Relaxed structures from a DFT study of these cases:
- tetrakis(dimethylamido)zirconium adsorbed on a full inhibitor layer of acetylacetone (enol) (bound by Hacac → C5H7O2* + ½ H2; 3.4 per nm²) on bare TiN(100)
- the reaction [C5H7O2]* + Zr(NMe2)4 → NMe2* + [C5H7O2]Zr(NMe2)3* (Zr(NMe2)4 = tetrakis(dimethylamido)zirconium) at a full inhibitor layer of acetylacetone (enol) (bound by Hacac → C5H7O2* + ½ H2; 3.4 per nm²) on bare TiN(100)
- tetrakis(dimethylamido)zirconium adsorbed on a full inhibitor layer of acetylacetone (enol) (bound by Hacac → C5H7O2* + ½ H2; 3.4 per nm²), less one molecule per cell, on bare TiN(100)
- the reaction [C5H7O2]* + Zr(NMe2)4 → NMe2* + [C5H7O2]Zr(NMe2)3* (Zr(NMe2)4 = tetrakis(dimethylamido)zirconium) at a full inhibitor layer of acetylacetone (enol) (bound by Hacac → C5H7O2* + ½ H2; 3.4 per nm²), less one molecule per cell, on bare TiN(100)

They can include metastable forms and reference structures, such as a clean host or a free molecule. Learned potentials proposed many of the starting structures, and made any amorphous part.

A slab (C38H66N84O12Ti80Zr), relaxed in r2SCAN+rVV10 with the first 80 atoms held:
281
Lattice="13.3585 0 0 0 13.3585 0 0 0 30" pbc="T T F"
N 0 0 6
N 6.679 0 6
Ti 4.676 0.668 6
Ti 11.355 0.668 6
N 2.672 1.336 6
N 9.351 1.336 6
Ti 0.668 2.004 6
Ti 7.347 2.004 6
N 5.343 2.672 6
N 12.023 2.672 6
Ti 3.34 3.34 6
Ti 10.019 3.34 6
N 1.336 4.008 6
N 8.015 4.008 6
Ti 6.011 4.676 6
Ti 12.691 4.676 6
N 4.008 5.343 6
N 10.687 5.343 6
Ti 2.004 6.011 6
Ti 8.683 6.011 6
N 0 6.679 6
N 6.679 6.679 6
Ti 4.676 7.347 6
Ti 11.355 7.347 6
N 2.672 8.015 6
N 9.351 8.015 6
Ti 0.668 8.683 6
Ti 7.347 8.683 6
N 5.343 9.351 6
N 12.023 9.351 6
Ti 3.34 10.019 6
Ti 10.019 10.019 6
N 1.336 10.687 6
N 8.015 10.687 6
Ti 6.011 11.355 6
Ti 12.691 11.355 6
N 4.008 12.023 6
N 10.687 12.023 6
Ti 2.004 12.691 6
Ti 8.683 12.691 6
Ti 0 0 8.112
Ti 6.679 0 8.112
N 4.676 0.668 8.112
N 11.355 0.668 8.112
Ti 2.672 1.336 8.112
Ti 9.351 1.336 8.112
N 0.668 2.004 8.112
N 7.347 2.004 8.112
Ti 5.343 2.672 8.112
Ti 12.023 2.672 8.112
N 3.34 3.34 8.112
N 10.019 3.34 8.112
Ti 1.336 4.008 8.112
Ti 8.015 4.008 8.112
N 6.011 4.676 8.112
N 12.691 4.676 8.112
Ti 4.008 5.343 8.112
Ti 10.687 5.343 8.112
N 2.004 6.011 8.112
N 8.683 6.011 8.112
Ti 0 6.679 8.112
Ti 6.679 6.679 8.112
N 4.676 7.347 8.112
N 11.355 7.347 8.112
Ti 2.672 8.015 8.112
Ti 9.351 8.015 8.112
N 0.668 8.683 8.112
N 7.347 8.683 8.112
Ti 5.343 9.351 8.112
Ti 12.023 9.351 8.112
N 3.34 10.019 8.112
N 10.019 10.019 8.112
Ti 1.336 10.687 8.112
Ti 8.015 10.687 8.112
N 6.011 11.355 8.112
N 12.691 11.355 8.112
Ti 4.008 12.023 8.112
Ti 10.687 12.023 8.112
N 2.004 12.691 8.112
N 8.683 12.691 8.112
N -0.001 0.002 10.242
N 6.678 0.002 10.241
Ti 4.639 0.657 10.221
Ti 11.32 0.658 10.221
Ti 0.701 2.004 10.229
Ti 7.379 2.004 10.228
N 5.343 2.671 10.237
N 12.023 2.672 10.236
Ti 3.309 3.336 10.231
Ti 9.988 3.335 10.23
Ti 6.045 4.686 10.216
Ti 12.725 4.686 10.216
N 4.009 5.341 10.242
N 10.688 5.341 10.239
Ti 1.983 6.022 10.226
Ti 8.661 6.022 10.224
Ti 4.672 7.352 10.232
Ti 11.352 7.353 10.231
Ti 0.696 8.668 10.224
Ti 7.376 8.668 10.222
N 5.344 9.35 10.241
N 12.024 9.351 10.242
Ti 3.313 10.036 10.224
Ti 9.994 10.036 10.224
Ti 6.016 11.349 10.231
Ti 12.697 11.349 10.233
Ti 2.027 12.682 10.229
Ti 8.706 12.682 10.227
N 2.673 1.333 10.269
N 9.352 1.333 10.267
N 1.336 4.011 10.26
N 8.015 4.011 10.259
N 6.672 6.685 10.258
N 13.352 6.685 10.259
N 2.679 8.015 10.262
N 9.358 8.016 10.261
N 1.331 10.687 10.263
N 8.01 10.687 10.261
N 4.015 12.017 10.26
N 10.695 12.017 10.26
Ti 5.339 2.672 12.206
Ti 12.018 2.674 12.206
Ti 4.009 5.351 12.221
Ti 10.683 5.352 12.216
Ti 5.345 9.349 12.22
Ti 12.024 9.35 12.221
Ti 6.679 13.35 12.217
Ti 0.001 13.35 12.219
N 4.7 0.674 12.325
N 11.38 0.674 12.325
N 0.654 1.998 12.343
N 7.331 1.997 12.343
N 5.986 4.671 12.308
N 12.664 4.671 12.31
N 2.019 6.009 12.303
N 8.698 6.008 12.302
N 4.674 7.345 12.328
N 11.352 7.345 12.327
N 0.656 8.686 12.294
N 7.335 8.686 12.291
N 3.354 10.01 12.298
N 10.033 10.011 12.297
N 6.015 11.353 12.324
N 12.694 11.354 12.327
N 1.991 12.695 12.308
N 8.669 12.694 12.304
Ti 2.675 1.331 12.429
Ti 9.35 1.331 12.42
N 3.358 3.351 12.361
N 10.036 3.351 12.359
Ti 1.344 4.002 12.391
Ti 8.021 4.002 12.391
Ti 0.006 6.672 12.401
Ti 6.688 6.673 12.396
Ti 2.678 8.018 12.424
Ti 9.358 8.019 12.422
Ti 1.337 10.681 12.429
Ti 8.015 10.68 12.424
Ti 4.004 12.024 12.408
Ti 10.683 12.025 12.41
O 2.819 1.244 14.42
O 9.484 1.234 14.403
O 1.089 4.189 14.372
O 7.765 4.173 14.374
O 6.596 6.765 14.39
O 13.268 6.774 14.395
O 2.621 8.039 14.375
O 9.3 8.04 14.373
O 1.346 10.646 14.379
O 8.023 10.64 14.369
O 4.053 11.991 14.373
O 10.727 11.993 14.377
H 12.379 2.187 14.804
H 5.69 2.155 14.933
C 6.834 3.945 15.21
C 0.152 3.957 15.201
H 0.675 1.878 15.292
H 7.388 1.875 15.29
C 10.082 1.292 15.525
C 6.538 2.508 15.537
C 13.176 2.522 15.484
C 6.115 6.319 15.476
C 12.803 6.329 15.489
C 3.389 1.273 15.558
H 10.259 3.418 15.58
C 2.304 8.098 15.603
C 8.984 8.104 15.601
C 1.449 10.468 15.631
C 8.128 10.471 15.622
C 4.289 12.286 15.581
C 10.97 12.305 15.58
H 3.449 3.404 15.676
C 6.089 4.959 15.829
C 12.789 4.97 15.847
H 4.873 7.995 15.926
H 11.56 8.007 15.934
H 5.5 10.562 15.943
H 3.247 6.21 15.957
H 9.925 6.215 15.959
H 12.167 10.572 15.952
H 0.424 12.305 16.034
H 7.077 12.294 16.026
C 4.08 0.201 16.138
C 10.771 0.228 16.122
C 1.82 9.255 16.234
C 8.503 9.263 16.23
C 3.251 2.555 16.335
C 9.993 2.602 16.258
H 1.559 6.261 16.411
H 8.237 6.271 16.418
C 2.484 6.842 16.411
C 9.164 6.85 16.413
C 5.604 7.357 16.429
C 12.285 7.365 16.44
H 12.781 2.381 16.489
C 4.74 11.154 16.457
C 11.423 11.183 16.468
C 1.174 11.664 16.5
C 7.855 11.677 16.477
H 8.755 12.295 16.522
H 6.235 2.374 16.577
H 8.966 2.791 16.579
H 3.888 10.488 16.624
H 2.084 12.262 16.596
H 2.222 2.667 16.683
H 5.486 4.682 16.685
H 12.194 4.69 16.708
H 6.443 8.005 16.697
H 13.123 8.009 16.722
H 10.566 10.531 16.665
H 11.118 0.393 17.135
H 10.644 2.609 17.131
H 4.419 0.342 17.158
H 3.911 2.587 17.201
H 5.172 6.928 17.33
H 11.844 6.93 17.335
H 1.744 9.216 17.315
H 8.426 9.226 17.311
H 2.743 7.059 17.448
H 9.427 7.072 17.447
H 5.118 11.493 17.42
H 11.823 11.537 17.417
H 0.851 11.379 17.502
H 7.577 11.409 17.497
H 0.498 1 17.797
H 8.283 0.853 18.039
H 0.712 3.553 18.12
H 10.481 4.325 18.461
H 9.873 12.372 18.731
C 0.231 0.976 18.863
H 12.932 0.112 19.009
H 8.261 2.337 19.01
C 8.408 1.254 19.056
C 0.445 3.351 19.168
H 9.13 5.174 19.217
N 12.944 2.193 19.309
H 10.776 5.827 19.343
H 1.161 0.784 19.422
C 10.187 4.895 19.351
N 9.711 0.943 19.6
H 13.308 4.247 19.555
H 7.599 0.832 19.674
H 1.388 3.224 19.723
C 9.918 12.873 19.709
H 10.896 12.651 20.152
Zr 11.152 2.227 20.344
H 9.158 12.402 20.353
N 10.404 4.13 20.56
C 10.053 4.876 21.746
H 8.996 5.18 21.737
H 10.652 5.795 21.841
H 0.351 1.729 22.13
N 11.628 1.519 22.213
H 9.599 1.12 22.592
H 10.225 4.272 22.639
C 12.937 1.354 22.804
H 13.158 0.296 23.018
C 10.577 1.013 23.072
H 10.716 13.305 23.306
H 13.022 1.899 23.755
H 10.539 1.553 24.03

A slab (C38H66N84O12Ti80Zr), relaxed in r2SCAN+rVV10 with the first 80 atoms held:
281
Lattice="13.3585 0 0 0 13.3585 0 0 0 30" pbc="T T F"
N 0 0 6
N 6.679 0 6
Ti 4.676 0.668 6
Ti 11.355 0.668 6
N 2.672 1.336 6
N 9.351 1.336 6
Ti 0.668 2.004 6
Ti 7.347 2.004 6
N 5.343 2.672 6
N 12.023 2.672 6
Ti 3.34 3.34 6
Ti 10.019 3.34 6
N 1.336 4.008 6
N 8.015 4.008 6
Ti 6.011 4.676 6
Ti 12.691 4.676 6
N 4.008 5.343 6
N 10.687 5.343 6
Ti 2.004 6.011 6
Ti 8.683 6.011 6
N 0 6.679 6
N 6.679 6.679 6
Ti 4.676 7.347 6
Ti 11.355 7.347 6
N 2.672 8.015 6
N 9.351 8.015 6
Ti 0.668 8.683 6
Ti 7.347 8.683 6
N 5.343 9.351 6
N 12.023 9.351 6
Ti 3.34 10.019 6
Ti 10.019 10.019 6
N 1.336 10.687 6
N 8.015 10.687 6
Ti 6.011 11.355 6
Ti 12.691 11.355 6
N 4.008 12.023 6
N 10.687 12.023 6
Ti 2.004 12.691 6
Ti 8.683 12.691 6
Ti 0 0 8.112
Ti 6.679 0 8.112
N 4.676 0.668 8.112
N 11.355 0.668 8.112
Ti 2.672 1.336 8.112
Ti 9.351 1.336 8.112
N 0.668 2.004 8.112
N 7.347 2.004 8.112
Ti 5.343 2.672 8.112
Ti 12.023 2.672 8.112
N 3.34 3.34 8.112
N 10.019 3.34 8.112
Ti 1.336 4.008 8.112
Ti 8.015 4.008 8.112
N 6.011 4.676 8.112
N 12.691 4.676 8.112
Ti 4.008 5.343 8.112
Ti 10.687 5.343 8.112
N 2.004 6.011 8.112
N 8.683 6.011 8.112
Ti 0 6.679 8.112
Ti 6.679 6.679 8.112
N 4.676 7.347 8.112
N 11.355 7.347 8.112
Ti 2.672 8.015 8.112
Ti 9.351 8.015 8.112
N 0.668 8.683 8.112
N 7.347 8.683 8.112
Ti 5.343 9.351 8.112
Ti 12.023 9.351 8.112
N 3.34 10.019 8.112
N 10.019 10.019 8.112
Ti 1.336 10.687 8.112
Ti 8.015 10.687 8.112
N 6.011 11.355 8.112
N 12.691 11.355 8.112
Ti 4.008 12.023 8.112
Ti 10.687 12.023 8.112
N 2.004 12.691 8.112
N 8.683 12.691 8.112
N -0.001 0.003 10.241
N 6.678 0.003 10.239
Ti 4.64 0.657 10.217
Ti 11.322 0.658 10.216
Ti 0.699 2.008 10.233
Ti 7.378 2.008 10.229
N 5.344 2.672 10.237
N 12.023 2.672 10.236
Ti 3.307 3.339 10.229
Ti 9.987 3.339 10.229
Ti 6.048 4.686 10.221
Ti 12.726 4.685 10.221
N 4.009 5.341 10.241
N 10.688 5.342 10.241
Ti 1.98 6.019 10.226
Ti 8.66 6.02 10.229
Ti 4.672 7.352 10.231
Ti 11.349 7.353 10.233
Ti 0.693 8.667 10.223
Ti 7.374 8.665 10.225
N 5.343 9.351 10.241
N 12.022 9.351 10.241
Ti 3.312 10.036 10.223
Ti 9.991 10.034 10.223
Ti 6.015 11.35 10.23
Ti 12.695 11.35 10.233
Ti 2.026 12.68 10.226
Ti 8.706 12.68 10.224
N 2.672 1.333 10.261
N 9.352 1.333 10.259
N 1.335 4.01 10.269
N 8.015 4.01 10.268
N 6.672 6.684 10.261
N 13.351 6.685 10.26
N 2.677 8.015 10.259
N 9.356 8.015 10.264
N 1.329 10.687 10.263
N 8.008 10.686 10.261
N 4.015 12.017 10.26
N 10.695 12.017 10.258
Ti 5.349 2.67 12.206
Ti 12.027 2.67 12.208
Ti 4.008 5.351 12.216
Ti 10.687 5.353 12.218
Ti 5.343 9.352 12.22
Ti 12.022 9.353 12.221
Ti 0.003 13.349 12.22
Ti 6.683 13.35 12.216
N 4.702 0.673 12.31
N 11.382 0.671 12.307
N 3.355 3.347 12.344
N 10.034 3.346 12.34
N 5.987 4.668 12.325
N 12.665 4.671 12.326
N 2.017 6.008 12.303
N 8.697 6.008 12.308
N 4.674 7.348 12.322
N 11.35 7.349 12.327
N 0.654 8.691 12.294
N 7.333 8.691 12.3
N 3.353 10.016 12.292
N 10.03 10.016 12.293
N 6.014 11.357 12.326
N 12.695 11.357 12.33
N 1.989 12.693 12.306
N 8.668 12.694 12.302
Ti 2.665 1.344 12.392
Ti 9.343 1.34 12.388
N 0.651 1.993 12.363
N 7.33 1.991 12.359
Ti 1.333 4.016 12.426
Ti 8.014 4.01 12.426
Ti 0.003 6.679 12.41
Ti 6.681 6.675 12.412
Ti 2.672 8.018 12.417
Ti 9.349 8.024 12.431
Ti 1.331 10.68 12.429
Ti 8.007 10.685 12.42
Ti 4 12.031 12.402
Ti 10.678 12.03 12.396
O 2.916 1.174 14.377
O 9.612 1.154 14.371
O 1.194 4.118 14.414
O 7.88 4.092 14.409
O 6.637 6.696 14.378
O 13.315 6.728 14.375
O 2.672 8.044 14.355
O 9.338 8.072 14.38
O 1.399 10.637 14.381
O 8.061 10.679 14.368
O 10.779 11.918 14.394
O 4.094 11.952 14.397
H 11.768 3.13 14.801
H 4.994 3.173 14.916
C 3.832 1.404 15.229
C 10.575 1.391 15.168
H 10.087 3.479 15.19
H 3.305 3.481 15.286
C 10.923 2.826 15.437
C 4.149 2.84 15.535
C 4.556 12.389 15.495
C 11.271 12.375 15.471
C 0.623 4.084 15.551
C 7.32 4.054 15.552
C 6.435 6.405 15.594
C 13.08 6.425 15.582
C 2.593 8.202 15.61
C 9.25 8.267 15.632
C 1.725 10.563 15.606
C 8.392 10.635 15.593
H 7.067 1.94 15.653
H 0.734 1.954 15.672
C 11.312 0.381 15.803
C 4.553 0.386 15.871
H 5.822 10.725 15.914
H 12.503 10.697 15.935
H 7.43 12.513 15.948
H 3.686 6.401 15.978
H 5.24 8.137 15.976
H 11.896 8.166 15.966
H 0.819 12.471 15.961
C 13.279 5.149 16.132
H 10.287 6.439 16.053
C 6.655 5.132 16.15
C 2.221 9.405 16.228
C 8.885 9.484 16.228
C 7.426 2.75 16.295
C 0.783 2.815 16.342
C 2.894 6.989 16.444
C 5.088 11.347 16.432
C 11.783 11.349 16.435
C 1.543 11.807 16.433
C 8.215 11.899 16.389
H 9.131 12.494 16.352
H 8.472 2.522 16.506
H 11.263 2.982 16.462
H 2.008 6.349 16.48
C 9.536 7.083 16.512
C 6.002 7.539 16.478
C 12.643 7.551 16.472
H 2.483 12.359 16.497
H 11.937 0.673 16.639
H 4.466 2.985 16.569
H 8.631 6.48 16.622
H 6.859 8.2 16.637
H 5.14 0.66 16.741
H 0.148 8.197 16.656
H 4.261 10.684 16.701
H 10.941 10.714 16.723
H 1.771 2.793 16.813
H 0.039 2.731 17.133
H 6.869 2.756 17.231
H 6.334 4.992 17.176
H 12.935 5.002 17.15
H 2.308 9.44 17.308
H 8.973 9.532 17.307
H 5.524 11.771 17.334
H 12.228 11.79 17.324
H 5.635 7.199 17.445
H 12.256 7.197 17.427
H 7.989 11.692 17.436
H 3.171 7.247 17.466
H 9.862 7.386 17.508
H 1.229 11.57 17.451
H 9.745 4.214 17.594
H 9.979 1.629 18.144
H 1.443 0.745 18.184
H 13.1 0.489 18.594
C 10.068 4.363 18.633
H 10.619 5.305 18.67
H 1.067 6.554 18.712
H 1.706 4.918 18.862
C 0.726 0.706 19.017
C 10.214 2.008 19.149
N 10.899 3.285 19.116
H 9.153 4.475 19.238
C 1.23 5.729 19.42
H 10.84 1.247 19.636
H 2.761 2.396 19.569
H 9.271 2.064 19.716
H 1.013 13.213 19.653
N 0.696 1.94 19.761
N 13.344 5.291 20.008
H 12.411 7.191 20.005
Zr 12.64 3.362 20.205
H 1.944 6.088 20.179
C 1.984 2.262 20.339
C 12.665 6.369 20.693
H 1.935 3.202 20.909
H 2.335 1.482 21.032
H 11.73 6.019 21.143
H 13.277 6.798 21.502
H 10.224 4.115 21.856
N 12.028 3.084 22.161
C 10.779 3.616 22.657
H 0.326 1.964 22.796
H 10.129 2.823 23.059
C 12.749 2.368 23.189
H 10.932 4.349 23.465
H 12.164 1.523 23.585
H 12.996 3.016 24.044

A slab (C38H66N84O12Ti80Zr), relaxed in r2SCAN+rVV10 with the first 80 atoms held:
281
Lattice="13.3585 0 0 0 13.3585 0 0 0 30" pbc="T T F"
N 0 0 6
N 6.679 0 6
Ti 4.676 0.668 6
Ti 11.355 0.668 6
N 2.672 1.336 6
N 9.351 1.336 6
Ti 0.668 2.004 6
Ti 7.347 2.004 6
N 5.343 2.672 6
N 12.023 2.672 6
Ti 3.34 3.34 6
Ti 10.019 3.34 6
N 1.336 4.008 6
N 8.015 4.008 6
Ti 6.011 4.676 6
Ti 12.691 4.676 6
N 4.008 5.343 6
N 10.687 5.343 6
Ti 2.004 6.011 6
Ti 8.683 6.011 6
N 0 6.679 6
N 6.679 6.679 6
Ti 4.676 7.347 6
Ti 11.355 7.347 6
N 2.672 8.015 6
N 9.351 8.015 6
Ti 0.668 8.683 6
Ti 7.347 8.683 6
N 5.343 9.351 6
N 12.023 9.351 6
Ti 3.34 10.019 6
Ti 10.019 10.019 6
N 1.336 10.687 6
N 8.015 10.687 6
Ti 6.011 11.355 6
Ti 12.691 11.355 6
N 4.008 12.023 6
N 10.687 12.023 6
Ti 2.004 12.691 6
Ti 8.683 12.691 6
Ti 0 0 8.112
Ti 6.679 0 8.112
N 4.676 0.668 8.112
N 11.355 0.668 8.112
Ti 2.672 1.336 8.112
Ti 9.351 1.336 8.112
N 0.668 2.004 8.112
N 7.347 2.004 8.112
Ti 5.343 2.672 8.112
Ti 12.023 2.672 8.112
N 3.34 3.34 8.112
N 10.019 3.34 8.112
Ti 1.336 4.008 8.112
Ti 8.015 4.008 8.112
N 6.011 4.676 8.112
N 12.691 4.676 8.112
Ti 4.008 5.343 8.112
Ti 10.687 5.343 8.112
N 2.004 6.011 8.112
N 8.683 6.011 8.112
Ti 0 6.679 8.112
Ti 6.679 6.679 8.112
N 4.676 7.347 8.112
N 11.355 7.347 8.112
Ti 2.672 8.015 8.112
Ti 9.351 8.015 8.112
N 0.668 8.683 8.112
N 7.347 8.683 8.112
Ti 5.343 9.351 8.112
Ti 12.023 9.351 8.112
N 3.34 10.019 8.112
N 10.019 10.019 8.112
Ti 1.336 10.687 8.112
Ti 8.015 10.687 8.112
N 6.011 11.355 8.112
N 12.691 11.355 8.112
Ti 4.008 12.023 8.112
Ti 10.687 12.023 8.112
N 2.004 12.691 8.112
N 8.683 12.691 8.112
N -0.001 0.002 10.242
Ti 4.646 0.658 10.232
Ti 11.318 0.654 10.219
Ti 0.702 2.003 10.226
Ti 7.369 1.996 10.236
N 5.34 2.669 10.226
N 12.021 2.671 10.233
Ti 3.314 3.332 10.229
Ti 9.983 3.335 10.226
Ti 6.038 4.682 10.216
Ti 12.724 4.687 10.211
N 4.007 5.344 10.235
N 10.686 5.34 10.234
Ti 1.98 6.025 10.219
Ti 8.655 6.017 10.216
Ti 4.676 7.358 10.227
Ti 11.362 7.352 10.218
N 9.361 8.015 10.246
Ti 0.697 8.674 10.227
Ti 7.377 8.683 10.223
N 5.346 9.355 10.245
N 12.024 9.353 10.241
Ti 3.315 10.039 10.229
Ti 9.991 10.044 10.23
Ti 6.029 11.35 10.25
Ti 12.697 11.351 10.239
Ti 2.026 12.682 10.232
Ti 8.698 12.673 10.246
N 2.673 1.332 10.27
N 9.348 1.33 10.263
N 1.336 4.011 10.252
N 8.01 4.007 10.258
N 6.673 6.69 10.254
N 13.354 6.687 10.257
N 2.679 8.018 10.259
N 1.331 10.689 10.271
N 8.013 10.686 10.288
N 4.018 12.017 10.262
N 10.693 12.018 10.266
N 6.679 13.355 10.25
Ti 5.324 2.666 12.218
Ti 12.023 2.677 12.199
Ti 10.68 5.339 12.208
Ti 4.007 5.364 12.209
Ti 5.346 9.355 12.227
Ti 12.027 9.355 12.221
Ti 6.688 13.332 12.244
Ti 0 13.351 12.219
N 4.693 0.672 12.323
N 11.38 0.681 12.313
N 0.65 2.002 12.337
N 7.335 1.994 12.327
N 3.349 3.361 12.343
N 5.976 4.689 12.284
N 12.663 4.671 12.308
N 2.017 6.011 12.291
N 8.69 5.99 12.292
N 4.675 7.348 12.321
N 11.368 7.34 12.293
N 0.657 8.689 12.303
N 7.353 8.691 12.293
N 3.352 10.009 12.306
N 10.036 10.009 12.322
N 12.693 11.357 12.339
N 1.986 12.698 12.315
N 8.666 12.682 12.335
Ti 2.67 1.335 12.437
Ti 9.353 1.358 12.405
N 10.027 3.36 12.356
Ti 1.348 4.007 12.377
Ti 7.993 4.014 12.378
Ti 6.694 6.69 12.39
Ti 13.356 6.671 12.402
Ti 2.677 8.02 12.413
Ti 9.38 7.999 12.367
Ti 1.337 10.679 12.45
N 6.029 11.341 12.365
Ti 3.997 12.032 12.41
Ti 10.676 12.035 12.423
Ti 8.034 10.634 12.524
H 6.116 2.166 14.304
O 9.441 7.831 14.276
O 3.976 12.035 14.339
O 2.774 1.336 14.435
O 9.53 1.332 14.362
O 1.121 4.199 14.353
O 7.511 4.207 14.399
O 13.242 6.758 14.406
O 6.644 6.939 14.383
O 2.63 8.007 14.355
O 1.317 10.649 14.439
O 10.676 12.098 14.378
H 4.581 3.123 14.501
O 8.128 10.431 14.589
H 6.154 0.422 14.832
H 12.458 2.159 14.802
C 5.576 2.899 14.905
C 6.395 4.146 15.008
H 7.857 13.342 15.128
H 0.764 1.875 15.225
C 0.214 3.938 15.207
H 10.839 3.431 15.42
C 10.141 1.428 15.473
C 13.266 2.494 15.467
C 12.823 6.301 15.514
C 6.067 6.55 15.45
C 9.134 7.694 15.494
H 6.563 12.223 15.482
C 6.841 13.268 15.529
H 8.523 5.68 15.632
C 2.291 8.017 15.578
C 4.018 12.219 15.59
C 10.889 12.4 15.59
C 3.101 1.196 15.659
C 1.385 10.373 15.677
C 5.855 5.207 15.754
H 10.243 5.901 15.807
H 4.81 8.22 15.822
C 8.347 10.059 15.791
H 5.4 2.418 15.868
C 12.863 4.942 15.88
H 3.329 6.184 15.902
H 5.394 10.628 15.924
H 2.769 3.291 16.041
H 9.226 3.281 16.031
H 11.598 7.99 15.977
H 12.186 10.767 15.963
C 10.719 0.33 16.128
H 7.574 2.221 16.101
C 10.206 2.809 16.057
C 9.278 6.329 16.083
C 3.643 0.044 16.227
C 1.758 9.135 16.226
H 0.592 12.313 16.184
H 1.63 6.123 16.315
C 5.566 7.633 16.349
C 8.716 8.783 16.252
C 2.52 6.754 16.356
H 3.759 10.28 16.437
C 4.517 11.068 16.403
H 12.91 2.314 16.481
H 5.127 4.961 16.52
C 12.288 7.312 16.483
H 10.557 10.513 16.509
C 11.346 11.263 16.451
C 2.873 2.36 16.598
H 6.404 8.3 16.555
C 1.078 11.468 16.67
H 8.61 12.021 16.671
H 12.305 4.656 16.763
H 13.126 7.924 16.825
N 6.74 0.444 16.872
C 8.173 11.058 16.917
C 7.499 1.676 17.039
H 11.064 0.484 17.144
H 10.607 2.822 17.071
H 7.109 11.22 17.102
H 2.005 11.828 17.118
H 1.959 2.207 17.179
H 9.166 6.324 17.168
H 3.802 0.091 17.299
H 3.695 2.429 17.313
H 11.802 6.856 17.344
H 5.155 7.255 17.283
H 8.681 8.64 17.325
H 1.667 9.059 17.304
H 8.521 1.498 17.391
H 2.741 6.955 17.405
H 4.738 11.352 17.433
H 0.455 11.091 17.479
H 11.62 11.574 17.458
H 7.013 2.366 17.745
H 8.62 10.683 17.836
H 6.019 9.76 18.225
Zr 6.367 13.222 18.83
H 4.39 3.272 19.294
C 5.824 9.951 19.277
H 6.133 3.037 19.473
H 4.85 9.498 19.521
H 2.891 1.315 19.559
N 5.006 1.26 19.571
H 9.844 1.471 19.626
N 5.846 11.361 19.576
H 8.276 2.289 19.669
N 8.164 0.19 19.809
C 5.16 2.676 19.81
H 6.583 9.406 19.862
H 9.92 12.375 19.913
H 3.595 13.087 19.89
C 3.724 0.801 20.064
C 8.835 1.443 20.07
H 8.412 11.5 20.223
C 8.923 12.451 20.377
H 5.078 2.914 20.883
C 5.632 11.579 21
H 3.606 0.981 21.145
H 8.957 1.611 21.151
H 4.63 11.256 21.321
H 5.726 12.641 21.261
H 9.082 12.581 21.459
H 6.371 11.035 21.606
